Relaxed structures from a DFT study of the Si vacancy on Si-terminated CsCl-type OsSi(111)

They can include metastable forms and reference structures, such as a clean host or a free molecule. Learned potentials proposed many of the starting structures, and made any amorphous part.

A slab (Os45Si53), relaxed in r2SCAN with the first 45 atoms held:
98
Lattice="12.4559 0 0 6.228 10.7871 0 0 0 23" pbc="T T F"
Si 0 0 6.5
Si 4.152 0 6.5
Si 8.304 0 6.5
Si 2.076 3.596 6.5
Si 6.228 3.596 6.5
Si 10.38 3.596 6.5
Si 4.152 7.191 6.5
Si 8.304 7.191 6.5
Si 12.456 7.191 6.5
Os 2.076 1.199 7.347
Os 6.228 1.199 7.347
Os 10.38 1.199 7.347
Os 4.152 4.794 7.347
Os 8.304 4.794 7.347
Os 12.456 4.794 7.347
Os 6.228 8.39 7.347
Os 10.38 8.39 7.347
Os 14.532 8.39 7.347
Si 4.152 2.397 8.195
Si 8.304 2.397 8.195
Si 12.456 2.397 8.195
Si 6.228 5.993 8.195
Si 10.38 5.993 8.195
Si 14.532 5.993 8.195
Si 8.304 9.589 8.195
Si 12.456 9.589 8.195
Si 16.608 9.589 8.195
Os 0 0 9.043
Os 4.152 0 9.043
Os 8.304 0 9.043
Os 2.076 3.596 9.043
Os 6.228 3.596 9.043
Os 10.38 3.596 9.043
Os 4.152 7.191 9.043
Os 8.304 7.191 9.043
Os 12.456 7.191 9.043
Si 2.076 1.199 9.89
Si 6.228 1.199 9.89
Si 10.38 1.199 9.89
Si 4.152 4.794 9.89
Si 8.304 4.794 9.89
Si 12.456 4.794 9.89
Si 6.228 8.39 9.89
Si 10.38 8.39 9.89
Si 14.532 8.39 9.89
Os 4.145 2.393 10.743
Os 8.304 2.412 10.728
Os 12.462 2.393 10.743
Os 6.241 5.985 10.728
Os 10.367 5.985 10.728
Os 14.532 5.981 10.746
Os 8.304 9.596 10.743
Os 12.446 9.594 10.746
Os 16.618 9.594 10.746
Si 8.304 0.002 11.611
Si 6.23 3.597 11.631
Si 10.377 3.597 11.631
Si 14.532 3.607 11.608
Si 4.153 7.191 11.611
Si 8.304 7.188 11.631
Si 12.454 7.191 11.611
Si 10.39 10.781 11.608
Si 18.674 10.781 11.609
Os 6.244 1.221 12.396
Os 10.364 1.221 12.396
Os 4.179 4.797 12.396
Os 8.303 4.794 12.425
Os 12.428 4.796 12.396
Os 6.24 8.365 12.396
Os 10.368 8.365 12.396
Os 14.532 8.39 12.39
Os 2.076 1.198 12.476
Si 4.121 2.379 13.399
Si 8.304 2.401 13.435
Si 12.486 2.379 13.4
Si 6.231 5.99 13.435
Si 10.376 5.99 13.434
Si 14.532 5.974 13.412
Si 8.304 9.624 13.4
Si 12.439 9.598 13.412
Si 16.624 9.598 13.411
Os 14.532 3.663 14.031
Os 10.438 10.753 14.031
Os 18.625 10.753 14.031
Os 6.222 3.592 14.094
Os 10.385 3.593 14.094
Os 8.304 7.197 14.094
Os 12.464 7.196 14.052
Os 16.599 7.197 14.052
Os 14.532 10.777 14.052
Si 6.277 1.174 14.896
Si 10.33 1.174 14.896
Si 4.156 4.849 14.896
Si 8.304 4.794 14.932
Si 12.452 4.849 14.896
Si 6.182 8.359 14.895
Si 10.425 8.359 14.896
Si 14.532 8.39 14.903

A slab (Os45Si53), relaxed in r2SCAN with the first 45 atoms held:
98
Lattice="12.4559 0 0 6.228 10.7871 0 0 0 23" pbc="T T F"
Si 0 0 6.5
Si 4.152 0 6.5
Si 8.304 0 6.5
Si 2.076 3.596 6.5
Si 6.228 3.596 6.5
Si 10.38 3.596 6.5
Si 4.152 7.191 6.5
Si 8.304 7.191 6.5
Si 12.456 7.191 6.5
Os 2.076 1.199 7.347
Os 6.228 1.199 7.347
Os 10.38 1.199 7.347
Os 4.152 4.794 7.347
Os 8.304 4.794 7.347
Os 12.456 4.794 7.347
Os 6.228 8.39 7.347
Os 10.38 8.39 7.347
Os 14.532 8.39 7.347
Si 4.152 2.397 8.195
Si 8.304 2.397 8.195
Si 12.456 2.397 8.195
Si 6.228 5.993 8.195
Si 10.38 5.993 8.195
Si 14.532 5.993 8.195
Si 8.304 9.589 8.195
Si 12.456 9.589 8.195
Si 16.608 9.589 8.195
Os 0 0 9.043
Os 4.152 0 9.043
Os 8.304 0 9.043
Os 2.076 3.596 9.043
Os 6.228 3.596 9.043
Os 10.38 3.596 9.043
Os 4.152 7.191 9.043
Os 8.304 7.191 9.043
Os 12.456 7.191 9.043
Si 2.076 1.199 9.89
Si 6.228 1.199 9.89
Si 10.38 1.199 9.89
Si 4.152 4.794 9.89
Si 8.304 4.794 9.89
Si 12.456 4.794 9.89
Si 6.228 8.39 9.89
Si 10.38 8.39 9.89
Si 14.532 8.39 9.89
Os 4.152 2.397 10.702
Os 8.315 2.412 10.721
Os 12.445 2.413 10.721
Os 6.247 5.995 10.721
Os 10.38 5.993 10.741
Os 14.513 5.995 10.721
Os 8.312 9.571 10.721
Os 12.448 9.571 10.721
Os 16.608 9.589 10.727
Si 0.004 0.002 11.627
Si 8.3 0.002 11.627
Si 10.38 3.587 11.625
Si 4.152 7.187 11.627
Si 8.296 7.196 11.625
Si 12.464 7.196 11.625
Si 4.152 0.069 11.654
Si 2.136 3.561 11.654
Si 6.168 3.561 11.654
Os 2.017 1.165 12.364
Os 6.287 1.165 12.364
Os 10.38 1.187 12.405
Os 8.298 4.791 12.403
Os 12.462 4.791 12.403
Os 4.152 4.862 12.364
Os 6.218 8.396 12.405
Os 10.38 8.397 12.403
Os 14.542 8.396 12.405
Si 10.38 5.993 13.354
Si 16.608 9.589 13.439
Si 8.301 2.398 13.452
Si 12.458 2.398 13.451
Si 6.227 5.99 13.452
Si 14.532 5.99 13.452
Si 8.306 9.59 13.452
Si 12.454 9.591 13.452
Os 4.152 0.052 14.064
Os 2.121 3.57 14.065
Os 6.182 3.57 14.064
Os 10.38 3.601 14.066
Os 8.308 7.189 14.066
Os 12.451 7.189 14.066
Os 16.608 7.197 14.081
Os 14.536 10.785 14.081
Os 18.679 10.784 14.081
Si 2.091 1.207 14.873
Si 6.213 1.207 14.873
Si 10.38 1.197 14.922
Si 8.196 4.732 14.894
Si 12.563 4.732 14.894
Si 4.152 4.777 14.873
Si 6.226 8.391 14.922
Si 14.533 8.391 14.922
Si 10.38 8.514 14.894

A slab (Os45Si53), relaxed in r2SCAN with the first 45 atoms held:
98
Lattice="12.4559 0 0 6.228 10.7871 0 0 0 23" pbc="T T F"
Si 0 0 6.5
Si 4.152 0 6.5
Si 8.304 0 6.5
Si 2.076 3.596 6.5
Si 6.228 3.596 6.5
Si 10.38 3.596 6.5
Si 4.152 7.191 6.5
Si 8.304 7.191 6.5
Si 12.456 7.191 6.5
Os 2.076 1.199 7.347
Os 6.228 1.199 7.347
Os 10.38 1.199 7.347
Os 4.152 4.794 7.347
Os 8.304 4.794 7.347
Os 12.456 4.794 7.347
Os 6.228 8.39 7.347
Os 10.38 8.39 7.347
Os 14.532 8.39 7.347
Si 4.152 2.397 8.195
Si 8.304 2.397 8.195
Si 12.456 2.397 8.195
Si 6.228 5.993 8.195
Si 10.38 5.993 8.195
Si 14.532 5.993 8.195
Si 8.304 9.589 8.195
Si 12.456 9.589 8.195
Si 16.608 9.589 8.195
Os 0 0 9.043
Os 4.152 0 9.043
Os 8.304 0 9.043
Os 2.076 3.596 9.043
Os 6.228 3.596 9.043
Os 10.38 3.596 9.043
Os 4.152 7.191 9.043
Os 8.304 7.191 9.043
Os 12.456 7.191 9.043
Si 2.076 1.199 9.89
Si 6.228 1.199 9.89
Si 10.38 1.199 9.89
Si 4.152 4.794 9.89
Si 8.304 4.794 9.89
Si 12.456 4.794 9.89
Si 6.228 8.39 9.89
Si 10.38 8.39 9.89
Si 14.532 8.39 9.89
Os 4.145 2.393 10.703
Os 8.307 2.418 10.712
Os 12.471 2.396 10.738
Os 6.248 5.985 10.712
Os 10.37 5.987 10.716
Os 14.52 5.985 10.729
Os 8.31 9.602 10.738
Os 12.443 9.582 10.728
Os 16.614 9.592 10.75
Si 0.005 0.003 11.63
Si 8.296 0.012 11.615
Si 10.375 3.597 11.621
Si 4.159 7.179 11.615
Si 8.303 7.187 11.621
Si 12.447 7.186 11.613
Si 4.154 0.058 11.661
Si 2.127 3.569 11.661
Si 6.173 3.564 11.652
Os 6.292 1.182 12.37
Os 10.364 1.217 12.39
Os 8.305 4.795 12.4
Os 12.432 4.791 12.391
Os 4.17 4.858 12.37
Os 6.236 8.367 12.39
Os 10.364 8.371 12.391
Os 14.528 8.388 12.399
Os 2.035 1.175 12.466
Si 8.312 2.393 13.419
Si 12.462 2.385 13.417
Si 6.228 6.002 13.419
Si 10.381 5.993 13.415
Si 14.542 6.031 13.388
Si 8.297 9.6 13.417
Si 12.494 9.578 13.389
Si 16.609 9.589 13.403
Os 6.218 3.59 14.07
Os 10.372 3.595 14.076
Os 14.499 3.699 14.079
Os 8.3 7.184 14.075
Os 12.458 7.193 14.063
Os 16.606 7.205 14.067
Os 10.453 10.707 14.079
Os 18.596 10.736 14.059
Os 14.542 10.779 14.067
Si 6.209 1.22 14.847
Si 3.002 1.733 14.79
Si 4.162 4.767 14.847
Si 10.336 1.198 14.911
Si 8.231 4.752 14.895
Si 12.448 4.818 14.907
Si 6.205 8.352 14.911
Si 10.396 8.371 14.907
Si 14.531 8.39 14.935
